Relaxed structures from a DFT study of interstitial H in amorphous Ga-Zn oxide (Ga:Zn = 1:5)

They can include metastable forms and reference structures, such as a clean host or a free molecule. Learned potentials proposed many of the starting structures, and made any amorphous part.

A periodic cell (Ga12HO78Zn60, charge -1), relaxed in HSE06:
151
Lattice="12.428 0 0 0 12.428 0 0 0 12.428" pbc="T T T"
O 5.809 7.609 0.213
Zn 4.799 9.319 0.156
O 3.011 3.676 0.375
O 0.154 8.129 0.466
O 6.09 3.52 0.649
Zn 5.856 5.608 0.604
O 0.657 11.579 0.644
H 4.838 12.37 0.592
O 9.732 3.429 0.657
Zn 2.779 11.533 0.689
Zn 6.482 12.047 0.82
Zn 7.567 7.783 0.968
O 8.594 11.714 1.035
Zn 7.914 2.701 1.122
Zn 9.44 5.346 1.244
O 12.37 4.962 1.34
Ga 9.21 10.053 1.348
Zn 0.23 9.843 1.372
Zn 1.818 4.705 1.459
O 2.478 0.898 1.638
O 7.692 5.939 1.622
O 3.778 10.039 1.647
O 2.269 6.844 1.652
Zn 4.558 3.524 1.915
Zn 11.174 3.549 2.007
Zn 0.244 6.877 1.984
Zn 0.609 0.528 2.082
O 10.85 10.025 2.092
O 8.061 9.092 2.397
O 5.116 5.334 2.494
Zn 2.714 8.663 2.51
O 12.141 2.15 2.835
O 6.38 12.222 2.788
Zn 8.338 0.136 2.856
O 8.053 2.109 2.949
Zn 4.891 10.963 3.043
Zn 3.455 6.055 3.099
O 10.04 4.657 3.242
O 1.058 9.444 3.166
O 2.392 4.383 3.304
Zn 6.865 5.518 3.444
Zn 3.234 1.066 3.482
O 4.633 2.487 3.566
O 11.837 7.014 3.627
Ga 11.126 10.853 3.689
O 0.109 12.069 3.78
Zn 6.312 1.571 3.858
Zn 0.902 3.241 4.013
O 3.576 7.737 3.994
O 9.758 12.044 3.995
Ga 7.64 9.006 4.121
O 3.505 11.742 4.122
Zn 11.097 1.093 4.156
Zn 8.903 3.328 4.274
Zn 1.76 10.981 4.263
O 7.008 7.26 4.421
O 5.998 9.866 4.37
Ga 11.035 5.638 4.485
Zn 3.477 3.532 4.798
Zn 5.27 8.057 4.828
Zn 0.064 8.415 4.782
O 2.128 1.989 4.893
O 7.396 4.339 4.921
O 12.272 4.385 5.216
O 11.243 9.866 5.191
O 10.087 2.117 5.409
O 6.938 0.702 5.468
Zn 6.364 11.367 5.526
Zn 2.703 8.133 5.705
O 8.543 9.117 5.704
O 10.196 6.464 5.873
Zn 8.387 7.008 5.899
O 1.895 9.889 5.867
O 1.049 7.271 6.131
Zn 8.673 0.975 6.266
O 2.995 4.537 6.341
Zn 1.208 5.288 6.382
Ga 9.901 10.138 6.428
Zn 11.446 3.052 6.567
O 4.42 7.863 6.57
Zn 1.968 1.461 6.725
Zn 7.126 4.26 6.813
O 9.077 11.639 7.226
O 7.238 6.368 7.293
O 5.975 10.782 7.294
Zn 5.191 6.364 7.439
O 10.144 4.103 7.497
Ga 1.911 10.656 7.475
O 1.186 12.295 7.546
O 7.878 2.457 7.628
O 0.588 2.624 7.691
Zn 10.674 5.902 7.697
O 3.666 1.505 7.91
Zn 3.722 3.617 7.882
O 5.436 4.53 7.919
Zn 5.001 9.216 7.873
O 10.852 9.521 7.887
Zn 0.721 7.563 8.031
Zn 4.616 12.166 8.034
O 0.228 5.727 8.182
O 3.537 10.524 8.376
O 10.555 1.48 8.633
Ga 9.42 2.915 8.615
Zn 7.444 11.053 8.577
O 1.216 9.319 8.747
Zn 0.104 1.012 8.821
Zn 6.624 1.658 8.815
O 9.447 6.688 8.986
Ga 7.442 7.22 8.958
O 5.502 7.69 9.018
Zn 10.001 12.135 8.998
Zn 0.643 3.994 9.176
Zn 9.794 8.545 9.224
O 7.907 9.043 9.239
Ga 11.999 9.994 9.3
O 5.993 12.413 9.397
O 2.651 3.748 9.581
Zn 2.941 1.674 9.732
Zn 6.009 4.774 9.841
O 11.841 11.715 9.764
O 6.333 2.966 10.095
Zn 2.855 9.846 10.129
O 8.645 11.509 10.202
O 9.178 3.547 10.315
O 7.279 6.095 10.425
O 11.31 8.754 10.389
Zn 9.148 5.509 10.561
O 1.337 1.327 10.766
O 11.954 3.745 10.762
Zn 4.992 7.304 10.835
Zn 7.807 9.883 11.05
Zn 4.961 12.004 11.083
Ga 2.987 4.66 11.163
O 4.655 5.4 11.196
O 4.227 1.558 11.273
O 1.567 5.811 11.335
O 3.393 8.422 11.301
O 3.167 11.311 11.25
Ga 10.498 2.854 11.415
Zn 12.392 0.118 11.51
Zn 8.918 0.256 11.746
Ga 5.856 2.316 11.684
O 10.67 1.08 11.765
Zn 12.158 5.318 11.821
O 6.187 10.508 11.87
Zn 10.802 8.003 12.038
O 10.314 6.11 12.066
Zn 1.954 7.502 12.182
O 7.286 1.262 12.29
Zn 2.544 1.787 12.337
O 8.99 8.877 12.35

A periodic cell (Ga12HO78Zn60, charge -1), relaxed in r2SCAN:
151
Lattice="12.428 0 0 0 12.428 0 0 0 12.428" pbc="T T T"
O 2.964 3.601 0.135
O 5.732 7.592 0.249
Zn 4.742 9.324 0.183
O 0.145 8.111 0.419
O 9.761 3.45 0.591
Zn 5.745 5.554 0.603
O 0.578 11.599 0.576
O 6.177 3.568 0.725
Zn 2.654 11.484 0.693
Zn 6.587 12.122 0.775
Zn 7.517 7.776 0.943
O 8.634 11.723 1.149
Zn 8.007 2.728 1.208
O 0.07 4.887 1.248
Zn 9.423 5.374 1.195
Zn 0.206 9.838 1.31
Ga 9.212 10.033 1.408
Zn 1.918 4.413 1.451
O 2.463 0.835 1.634
O 7.665 5.931 1.576
O 2.334 6.888 1.588
O 3.78 10.124 1.667
Zn 11.207 3.585 1.934
Zn 0.352 6.777 1.895
Zn 0.608 0.545 2.055
O 10.867 9.997 2.131
Zn 4.937 3.215 2.292
O 8.074 9.004 2.4
Zn 2.744 8.68 2.475
O 5.115 5.173 2.562
O 6.249 12.284 2.643
O 12.16 2.195 2.797
O 7.918 2.175 3.038
Zn 3.466 6.048 3.02
Zn 8.174 0.127 3.124
O 1.105 9.535 3.1
O 10.018 4.663 3.161
Zn 4.879 10.967 3.166
Zn 3.51 1.267 3.254
O 2.389 4.416 3.322
Zn 6.877 5.532 3.359
O 11.782 7.041 3.444
Ga 11.134 10.911 3.692
O 0.128 12.119 3.776
Zn 6.115 1.527 3.903
Zn 0.9 3.274 4.004
O 3.564 7.711 3.967
O 9.81 12.138 3.988
Zn 11.12 1.169 4.113
Ga 7.637 8.893 4.12
O 3.531 11.969 4.092
Zn 1.834 11.112 4.2
Zn 8.911 3.337 4.263
O 5.972 9.798 4.331
Ga 10.999 5.706 4.382
O 6.976 7.195 4.425
Zn 0.077 8.475 4.521
O 2.232 2.07 4.77
Zn 3.483 3.637 4.845
Zn 5.241 8.034 4.859
O 7.54 4.531 5.003
O 12.237 4.464 5.14
O 7.24 0.443 5.181
O 11.267 9.863 5.171
O 10.085 2.157 5.395
O 5.203 2.716 5.523
O 8.389 9.643 5.59
Zn 6.83 11.068 5.622
O 10.09 6.516 5.75
Zn 2.661 8.159 5.667
Zn 8.203 6.279 5.809
O 2.002 9.978 5.785
O 0.926 7.395 5.956
H 4.837 2.055 6.138
Zn 8.809 0.85 6.252
O 2.889 4.713 6.337
Zn 1.128 5.45 6.322
Ga 9.956 10.086 6.44
Zn 1.99 1.47 6.536
Zn 11.392 3.201 6.478
Zn 6.637 3.746 6.548
O 4.344 7.898 6.589
O 7.133 6.723 7.276
O 5.993 10.81 7.322
O 9.199 11.57 7.346
O 10.032 4.184 7.42
Ga 1.918 10.699 7.411
O 1.164 12.35 7.365
Zn 5.198 6.428 7.454
O 7.707 2.361 7.613
O 0.534 2.66 7.582
Zn 10.53 6.008 7.616
Zn 0.264 7.833 7.719
O 3.628 1.516 7.826
O 10.984 9.263 7.832
Zn 3.633 3.829 7.86
O 5.423 4.572 7.922
Zn 4.967 9.254 7.862
O 0.074 5.878 8.04
Zn 4.624 12.188 7.974
Zn 12.258 0.983 8.345
O 10.363 1.511 8.432
O 3.512 10.594 8.374
Ga 9.264 2.985 8.494
O 1.172 9.417 8.699
Zn 7.425 11.045 8.656
Zn 6.539 1.702 8.947
Zn 0.515 4.158 9.016
O 9.433 6.769 9.02
Ga 7.386 7.318 8.979
O 5.449 7.785 9.072
Zn 9.907 12.236 9.147
Zn 9.765 8.619 9.324
O 7.886 9.124 9.346
Ga 11.983 10.098 9.285
Zn 2.544 1.712 9.404
O 5.962 12.402 9.403
O 2.511 3.779 9.452
O 11.852 11.87 9.598
Zn 5.985 4.736 9.867
Zn 2.802 9.836 10.088
O 5.751 2.88 10.17
O 9.014 3.534 10.24
O 8.588 11.574 10.317
O 7.242 6.077 10.385
Zn 9.12 5.528 10.529
O 11.831 3.821 10.585
O 11.123 9.174 10.553
Zn 4.928 7.315 10.844
O 1.566 1.307 10.893
Zn 4.926 11.91 10.965
Ga 2.901 4.674 11.054
O 4.583 5.423 11.164
O 1.507 5.872 11.167
Zn 7.782 9.954 11.163
Ga 10.425 2.894 11.304
O 3.366 8.459 11.301
O 3.174 11.248 11.289
Zn 0.055 0.205 11.397
O 10.738 1.126 11.618
Zn 12.173 5.307 11.756
Zn 9.062 0.24 11.9
Ga 5.928 2.279 11.859
O 10.32 6.119 12.022
Zn 10.788 8.022 12.031
O 6.138 10.615 11.991
Zn 1.942 7.488 12.129
O 4.701 0.991 12.215
O 7.477 1.332 12.313
Zn 2.838 1.672 12.331
O 8.945 8.873 12.375

A periodic cell (Ga12HO78Zn60, charge -1), relaxed in HSE06:
151
Lattice="12.428 0 0 0 12.428 0 0 0 12.428" pbc="T T T"
O 2.937 3.622 0.127
O 5.739 7.606 0.238
Zn 4.737 9.34 0.171
O 0.14 8.12 0.421
O 9.764 3.45 0.589
Zn 5.758 5.571 0.605
O 0.577 11.592 0.57
O 6.189 3.58 0.722
Zn 2.655 11.483 0.69
Zn 6.611 12.12 0.789
Zn 7.516 7.789 0.948
Zn 8.008 2.727 1.211
O 0.057 4.902 1.248
Zn 9.429 5.375 1.19
O 8.65 11.727 1.154
Zn 0.194 9.843 1.325
Zn 1.921 4.484 1.438
Ga 9.211 10.038 1.419
O 2.458 0.83 1.626
O 7.679 5.947 1.576
O 2.32 6.863 1.588
O 3.773 10.11 1.667
Zn 11.211 3.585 1.931
Zn 0.328 6.792 1.895
Zn 0.606 0.539 2.048
O 10.859 9.997 2.146
Zn 4.947 3.234 2.289
O 8.07 9.017 2.404
Zn 2.741 8.667 2.477
O 5.124 5.194 2.553
O 6.251 12.277 2.649
O 12.16 2.194 2.792
O 7.922 2.177 3.04
Zn 3.471 6.045 3.03
Zn 8.178 0.138 3.135
O 1.103 9.515 3.102
O 10.022 4.66 3.158
Zn 4.876 10.966 3.164
Zn 3.478 1.248 3.266
O 2.409 4.405 3.311
Zn 6.881 5.547 3.356
O 11.778 7.036 3.457
Ga 11.134 10.91 3.699
O 0.127 12.11 3.764
Zn 6.119 1.515 3.916
Zn 0.911 3.278 3.985
O 3.569 7.709 3.964
O 9.817 12.135 3.989
Zn 11.119 1.165 4.098
Ga 7.634 8.898 4.118
O 3.521 11.949 4.094
Zn 1.824 11.094 4.208
Zn 8.909 3.341 4.265
O 5.979 9.801 4.332
Ga 10.996 5.698 4.381
O 6.978 7.204 4.425
Zn 0.065 8.469 4.535
O 2.22 2.066 4.776
Zn 3.48 3.619 4.853
Zn 5.242 8.047 4.856
O 7.534 4.532 5.005
O 12.238 4.46 5.129
O 7.254 0.435 5.185
O 11.266 9.869 5.175
O 10.095 2.157 5.387
O 5.19 2.702 5.555
O 8.4 9.64 5.577
Zn 6.84 11.061 5.632
O 10.082 6.492 5.747
Zn 2.668 8.158 5.661
Zn 8.191 6.281 5.808
O 1.998 9.969 5.796
O 0.937 7.395 5.963
H 4.816 2.062 6.18
Zn 8.825 0.848 6.251
O 2.88 4.71 6.328
Zn 1.12 5.449 6.31
Ga 9.954 10.084 6.438
Zn 1.986 1.469 6.547
Zn 11.398 3.2 6.472
Zn 6.629 3.734 6.548
O 4.349 7.897 6.583
O 7.14 6.743 7.283
O 5.991 10.804 7.323
O 9.193 11.558 7.343
O 1.15 12.333 7.35
O 10.056 4.171 7.439
Ga 1.909 10.693 7.414
Zn 5.215 6.444 7.465
O 7.709 2.369 7.622
O 0.532 2.647 7.591
Zn 10.529 5.999 7.612
Zn 0.313 7.817 7.74
O 3.622 1.505 7.821
O 10.975 9.269 7.827
Zn 3.628 3.856 7.855
O 5.418 4.583 7.92
Zn 4.96 9.251 7.855
O 0.078 5.876 8.04
Zn 4.619 12.175 7.975
Zn 12.242 0.962 8.324
O 10.35 1.49 8.405
O 3.501 10.587 8.37
Ga 9.272 2.973 8.49
O 1.164 9.417 8.703
Zn 7.422 11.037 8.656
Zn 6.547 1.704 8.961
Zn 0.506 4.153 9.017
O 9.429 6.762 9.011
Ga 7.385 7.321 8.987
O 5.45 7.79 9.076
Zn 9.908 12.221 9.14
Zn 9.762 8.607 9.301
Ga 11.971 10.086 9.276
Zn 2.544 1.74 9.402
O 2.513 3.791 9.449
O 7.886 9.122 9.357
O 5.957 12.404 9.391
O 11.847 11.853 9.593
Zn 5.975 4.743 9.863
Zn 2.809 9.84 10.092
O 5.784 2.888 10.181
O 9.033 3.527 10.231
O 8.585 11.583 10.317
O 7.244 6.077 10.378
Zn 9.118 5.524 10.517
O 11.121 9.151 10.533
O 11.837 3.812 10.594
Zn 4.916 7.316 10.845
O 1.581 1.29 10.889
Ga 2.894 4.684 11.049
Zn 4.948 11.928 10.981
O 4.574 5.426 11.155
O 1.501 5.876 11.159
Zn 7.795 9.962 11.169
Ga 10.428 2.895 11.306
O 3.356 8.454 11.301
O 3.207 11.231 11.3
Zn 0.057 0.207 11.389
O 10.737 1.13 11.609
Zn 12.167 5.304 11.756
Zn 9.062 0.243 11.901
Ga 5.935 2.289 11.867
O 10.316 6.123 12.014
Zn 10.784 8.025 12.026
O 6.149 10.625 12
Zn 1.93 7.484 12.129
O 4.694 1.021 12.2
O 7.474 1.332 12.321
Zn 2.83 1.694 12.339
O 8.952 8.888 12.388

A periodic cell (Ga12HO78Zn60, charge -1), relaxed in r2SCAN:
151
Lattice="12.428 0 0 0 12.428 0 0 0 12.428" pbc="T T T"
O 2.974 3.638 0.12
O 5.755 7.618 0.229
Zn 4.756 9.328 0.227
O 0.141 8.092 0.438
O 9.768 3.446 0.597
O 6.237 3.643 0.64
Zn 5.781 5.601 0.566
Zn 2.607 11.416 0.608
O 0.54 11.56 0.576
Zn 6.552 12.148 0.816
Zn 7.535 7.79 0.955
Zn 7.996 2.754 1.212
Zn 9.442 5.371 1.213
O 8.578 11.754 1.214
O 0.086 4.868 1.252
Zn 0.178 9.814 1.331
Ga 9.185 10.066 1.44
O 2.489 0.759 1.519
Zn 1.955 4.456 1.455
O 7.698 5.964 1.595
O 2.328 6.813 1.599
O 3.741 10.108 1.688
Zn 11.227 3.557 1.924
Zn 0.331 6.754 1.899
Zn 0.664 0.523 2.056
Zn 4.955 3.292 2.197
O 10.84 9.963 2.156
O 7.991 9.069 2.398
O 5.141 5.213 2.519
Zn 2.73 8.622 2.465
Zn 4.009 1.127 2.683
O 6.067 12.377 2.657
O 12.211 2.182 2.792
O 7.92 2.196 3.04
Zn 3.477 5.998 3.066
O 1.103 9.496 3.104
Zn 8.132 0.172 3.159
O 10.051 4.645 3.152
Zn 4.806 10.948 3.24
O 2.45 4.316 3.343
Zn 6.894 5.525 3.366
O 11.78 7.023 3.455
Ga 11.129 10.906 3.699
O 0.137 12.101 3.753
O 9.824 12.147 3.941
Zn 0.913 3.289 3.981
O 3.556 7.681 3.971
O 3.43 12.156 3.966
Zn 11.126 1.166 4.088
Zn 6.175 1.632 4.091
Ga 7.599 8.902 4.123
Zn 1.835 11.089 4.145
Zn 8.934 3.341 4.269
Ga 11.001 5.687 4.395
O 6.96 7.204 4.426
O 5.926 9.814 4.372
H 2.489 1.131 4.516
Zn 0.055 8.456 4.53
Zn 3.583 3.517 4.831
O 2.117 1.956 4.927
Zn 5.23 8.009 4.875
O 7.599 4.567 4.992
O 12.25 4.444 5.14
O 7.35 0.398 5.152
O 11.28 9.869 5.189
O 5.244 2.773 5.321
O 10.11 2.153 5.384
O 8.396 9.641 5.571
Zn 2.653 8.176 5.662
Zn 6.868 11.065 5.659
Zn 8.205 6.28 5.831
O 10.102 6.514 5.759
O 2.085 10.024 5.756
O 0.935 7.39 5.965
Zn 8.852 0.864 6.318
O 2.783 4.485 6.331
Zn 1.141 5.434 6.343
Zn 6.53 3.679 6.428
Zn 11.379 3.207 6.482
Ga 9.953 10.066 6.452
O 4.323 7.882 6.597
Zn 1.962 1.582 6.799
O 7.133 6.811 7.268
O 5.986 10.82 7.328
O 10.03 4.184 7.438
Ga 1.907 10.717 7.393
O 9.182 11.526 7.376
O 1.103 12.338 7.37
Zn 5.215 6.436 7.465
O 7.686 2.363 7.565
Zn 10.526 6.007 7.63
O 0.461 2.654 7.653
Zn 0.256 7.823 7.727
O 10.98 9.239 7.839
Zn 4.955 9.262 7.841
Zn 3.677 3.733 7.851
O 5.418 4.582 7.888
O 3.593 1.516 7.976
O 0.074 5.876 8.044
Zn 4.613 12.205 7.988
Zn 12.181 0.952 8.354
O 10.273 1.47 8.368
O 3.504 10.601 8.352
Ga 9.22 2.987 8.482
O 1.169 9.421 8.675
Zn 7.408 11.042 8.68
Zn 6.496 1.72 8.884
Zn 0.517 4.172 9.043
O 9.429 6.773 9.029
Ga 7.381 7.339 8.991
O 5.441 7.814 9.076
Zn 9.865 12.22 9.182
Zn 9.763 8.619 9.349
Ga 11.982 10.092 9.28
O 7.886 9.134 9.38
O 5.971 12.415 9.401
Zn 2.522 1.722 9.531
O 2.507 3.788 9.456
O 11.81 11.857 9.617
Zn 5.973 4.755 9.837
O 5.748 2.897 10.132
Zn 2.811 9.833 10.064
O 8.996 3.53 10.235
O 7.236 6.083 10.38
O 8.562 11.573 10.368
Zn 9.112 5.527 10.533
O 11.806 3.835 10.591
O 11.146 9.154 10.557
Zn 4.905 7.35 10.839
O 1.457 1.352 10.953
Ga 2.898 4.706 11.036
Zn 4.927 11.934 10.965
O 4.575 5.46 11.13
O 1.492 5.892 11.155
Zn 7.754 9.958 11.195
O 3.148 11.296 11.213
Ga 10.407 2.899 11.303
O 3.351 8.495 11.337
Zn 12.424 0.183 11.423
O 10.69 1.122 11.601
Ga 5.934 2.313 11.825
Zn 12.167 5.311 11.766
Zn 9.018 0.252 11.937
O 10.315 6.125 12.03
Zn 10.778 8.028 12.047
O 6.112 10.643 12.021
Zn 1.934 7.487 12.138
O 4.681 1.043 12.175
O 7.443 1.34 12.342
Zn 2.812 1.718 12.299
O 8.951 8.906 12.401

A periodic cell (Ga12HO78Zn60, charge -1), relaxed in HSE06:
151
Lattice="12.428 0 0 0 12.428 0 0 0 12.428" pbc="T T T"
O 2.945 3.652 0.11
O 5.761 7.63 0.22
Zn 4.75 9.341 0.216
O 0.136 8.101 0.441
O 9.771 3.446 0.597
O 6.25 3.654 0.637
Zn 5.796 5.615 0.571
Zn 2.603 11.418 0.604
O 0.534 11.553 0.572
Zn 6.571 12.146 0.833
Zn 7.533 7.804 0.961
Zn 7.997 2.752 1.216
Zn 9.446 5.372 1.21
O 8.592 11.756 1.216
O 0.075 4.881 1.253
Zn 0.166 9.818 1.347
Ga 9.186 10.07 1.45
O 2.476 0.755 1.509
Zn 1.95 4.492 1.45
O 7.71 5.979 1.597
O 2.318 6.808 1.602
O 3.738 10.101 1.69
Zn 11.231 3.56 1.925
Zn 0.317 6.766 1.901
Zn 0.657 0.519 2.051
Zn 4.956 3.307 2.186
O 10.832 9.964 2.171
O 7.992 9.08 2.403
O 5.147 5.229 2.514
Zn 2.728 8.62 2.472
Zn 3.99 1.127 2.676
O 6.072 12.377 2.667
O 12.211 2.184 2.791
O 7.924 2.2 3.045
Zn 3.48 6 3.065
O 1.101 9.488 3.11
Zn 8.138 0.182 3.17
O 10.056 4.647 3.151
Zn 4.804 10.958 3.24
O 2.458 4.316 3.334
Zn 6.896 5.542 3.365
O 11.781 7.019 3.468
Ga 11.129 10.907 3.707
O 0.133 12.096 3.746
O 9.831 12.146 3.938
Zn 0.928 3.287 3.975
O 3.562 7.681 3.969
O 3.418 12.156 3.964
Zn 11.123 1.164 4.076
Zn 6.187 1.623 4.11
Ga 7.595 8.91 4.12
Zn 1.825 11.086 4.158
Zn 8.933 3.349 4.271
Ga 11.001 5.682 4.395
O 6.961 7.217 4.426
O 5.932 9.822 4.371
H 2.502 1.123 4.516
Zn 0.047 8.453 4.543
Zn 3.58 3.5 4.838
O 2.12 1.941 4.922
Zn 5.231 8.026 4.871
O 7.597 4.575 4.993
O 12.252 4.44 5.131
O 7.365 0.391 5.164
O 11.278 9.876 5.193
O 5.251 2.774 5.321
O 10.117 2.156 5.377
O 8.406 9.636 5.56
Zn 2.662 8.178 5.655
Zn 6.88 11.058 5.671
Zn 8.196 6.29 5.828
O 10.098 6.492 5.758
O 2.086 10.021 5.764
O 0.949 7.392 5.971
Zn 8.865 0.869 6.329
O 2.776 4.478 6.325
Zn 1.136 5.433 6.332
Zn 6.528 3.681 6.431
Zn 11.385 3.205 6.476
Ga 9.951 10.062 6.451
O 4.328 7.881 6.59
Zn 1.954 1.562 6.793
O 7.138 6.822 7.275
O 5.981 10.815 7.329
Ga 1.901 10.707 7.397
O 9.174 11.509 7.376
O 1.093 12.319 7.362
O 10.058 4.169 7.46
Zn 5.226 6.448 7.475
O 7.689 2.372 7.576
Zn 10.526 5.998 7.628
O 0.461 2.635 7.658
Zn 0.301 7.808 7.746
Zn 3.672 3.738 7.844
O 10.973 9.24 7.833
Zn 4.949 9.258 7.836
O 5.409 4.589 7.887
O 3.581 1.511 7.968
O 0.079 5.873 8.043
Zn 4.605 12.196 7.99
Zn 12.166 0.932 8.335
O 10.256 1.448 8.337
O 3.494 10.593 8.351
Ga 9.228 2.976 8.48
O 1.161 9.419 8.679
Zn 7.403 11.033 8.68
Zn 6.503 1.722 8.897
Zn 0.508 4.163 9.042
O 9.424 6.764 9.021
Ga 7.377 7.34 8.997
O 5.439 7.816 9.079
Zn 9.866 12.203 9.175
Zn 9.759 8.607 9.326
Ga 11.969 10.079 9.27
O 7.884 9.13 9.392
O 5.964 12.416 9.389
Zn 2.514 1.748 9.524
O 2.506 3.797 9.454
O 11.803 11.84 9.61
Zn 5.959 4.759 9.834
O 5.78 2.903 10.144
Zn 2.816 9.835 10.069
O 9.015 3.522 10.228
O 7.234 6.081 10.373
O 8.555 11.582 10.365
Zn 9.107 5.523 10.523
O 11.143 9.133 10.537
O 11.814 3.823 10.603
Zn 4.895 7.347 10.841
O 1.469 1.327 10.945
Ga 2.889 4.714 11.031
Zn 4.947 11.95 10.981
O 4.564 5.46 11.122
O 1.485 5.896 11.147
Zn 7.765 9.966 11.2
O 3.179 11.277 11.226
Ga 10.41 2.899 11.308
O 3.342 8.487 11.336
Zn 12.421 0.182 11.416
O 10.686 1.124 11.592
Ga 5.939 2.322 11.835
Zn 12.163 5.307 11.765
Zn 9.015 0.256 11.936
O 10.31 6.127 12.022
Zn 10.775 8.03 12.041
O 6.121 10.652 12.032
Zn 1.923 7.483 12.14
O 4.673 1.07 12.162
Zn 2.801 1.734 12.305
O 7.438 1.339 12.351
O 8.957 8.919 12.413

A periodic cell (Ga12O78Zn60), relaxed in r2SCAN:
150
Lattice="12.428 0 0 0 12.428 0 0 0 12.428" pbc="T T T"
O 3.07 3.629 0.246
O 5.83 7.68 0.173
Zn 4.79 9.363 0.219
O 0.151 8.139 0.394
Zn 5.954 5.669 0.491
O 9.751 3.457 0.592
O 0.626 11.612 0.553
O 6.146 3.618 0.681
Zn 2.687 11.453 0.696
Zn 6.515 12.237 0.867
Zn 7.583 7.826 0.977
Zn 9.492 5.394 1.218
O 8.568 11.773 1.24
Zn 7.969 2.781 1.257
Zn 1.859 4.752 1.28
O 12.404 4.951 1.306
Zn 0.215 9.861 1.299
Ga 9.213 10.095 1.444
O 7.726 5.96 1.554
O 2.532 0.799 1.732
Zn 4.443 3.763 1.706
O 2.271 6.824 1.661
O 3.795 10.121 1.714
Zn 11.195 3.541 1.943
Zn 0.235 6.88 1.909
Zn 0.59 0.528 1.993
O 10.891 10.066 2.108
O 5.169 5.398 2.441
O 8.132 9.016 2.443
Zn 2.759 8.67 2.515
O 6.133 0.027 2.74
O 12.246 2.193 2.756
O 7.977 2.18 3.054
O 2.737 4.167 3.068
Zn 3.496 6.053 3.097
O 1.083 9.462 3.089
Zn 8.228 0.171 3.164
O 10.045 4.659 3.155
Zn 4.906 10.987 3.229
Zn 6.902 5.516 3.349
O 11.706 7.091 3.472
Zn 3.011 0.93 3.573
Ga 11.174 10.911 3.705
O 0.205 12.098 3.753
Zn 1.025 3.349 3.865
O 3.547 7.707 4.014
O 9.896 12.168 3.982
Zn 11.208 1.182 4.103
Zn 6.259 1.516 4.088
Ga 7.674 8.863 4.152
Zn 8.958 3.337 4.282
O 6.027 9.812 4.344
Zn 1.764 10.937 4.285
O 3.51 11.737 4.323
Ga 11.011 5.695 4.389
O 6.973 7.184 4.434
Zn 0.07 8.444 4.593
O 2.19 2.099 4.84
Zn 3.584 3.591 4.926
Zn 5.255 8.062 4.86
O 12.334 4.466 5.05
O 7.605 4.559 4.972
O 5.277 2.787 5.056
O 7.447 0.372 5.221
O 11.292 9.869 5.188
O 10.174 2.178 5.371
O 8.429 9.576 5.634
Zn 6.925 11.036 5.681
Zn 8.212 6.263 5.833
O 10.116 6.473 5.782
Zn 2.663 8.073 5.752
O 1.875 9.84 5.869
O 0.916 7.321 5.984
Zn 8.975 0.827 6.346
Zn 6.513 3.635 6.344
Zn 11.46 3.234 6.42
O 2.864 4.64 6.356
Zn 1.123 5.404 6.392
Ga 9.991 10.03 6.477
Zn 2.002 1.514 6.641
O 4.375 7.885 6.594
O 7.162 6.743 7.303
O 6.004 10.816 7.341
O 1.127 12.321 7.295
Zn 5.24 6.404 7.435
Ga 1.905 10.686 7.437
O 9.227 11.464 7.424
O 7.673 2.42 7.549
O 10.16 4.167 7.475
O 0.519 2.639 7.615
Zn 10.542 6.016 7.656
Zn 0.258 7.832 7.734
O 5.415 4.525 7.83
O 3.567 1.524 7.939
Zn 3.647 3.73 7.875
O 11.042 9.208 7.859
Zn 4.979 9.257 7.862
Zn 4.623 12.205 7.972
O 0.101 5.868 8.103
Zn 12.166 0.931 8.211
O 10.239 1.421 8.245
Ga 9.241 2.984 8.436
O 3.515 10.606 8.367
Zn 7.435 11.048 8.677
O 1.193 9.424 8.771
Zn 6.51 1.739 8.864
Zn 0.483 4.119 9.04
O 9.45 6.792 9.05
Ga 7.39 7.332 9.009
O 5.449 7.783 9.07
Zn 9.901 12.222 9.216
Ga 11.998 10.114 9.307
O 5.966 0.017 9.396
Zn 9.761 8.647 9.354
O 7.878 9.132 9.405
Zn 2.519 1.702 9.518
O 2.504 3.783 9.491
O 11.871 11.904 9.581
Zn 5.996 4.737 9.773
O 5.718 2.891 10.129
Zn 2.815 9.869 10.107
O 9.018 3.511 10.199
O 7.246 6.045 10.385
O 8.558 11.602 10.37
Zn 9.126 5.512 10.517
O 11.827 3.806 10.626
O 11.082 9.278 10.593
Zn 4.908 7.356 10.834
O 1.571 1.379 11.043
Zn 4.964 11.957 10.973
Ga 2.978 4.652 11.055
O 4.621 5.447 11.126
Zn 7.751 9.987 11.21
Ga 10.393 2.89 11.312
O 3.202 11.302 11.285
Zn 0.045 0.241 11.383
O 1.567 5.772 11.431
O 3.363 8.495 11.354
O 10.703 1.11 11.58
Ga 5.971 2.31 11.809
Zn 12.125 5.307 11.775
Zn 9.022 0.249 11.958
O 10.317 6.156 12.008
Zn 10.767 8.063 12.021
O 6.138 10.703 12.066
Zn 1.955 7.518 12.174
O 4.745 1.035 12.266
O 7.484 1.388 12.35
Zn 2.88 1.653 12.426
O 8.961 8.945 12.406
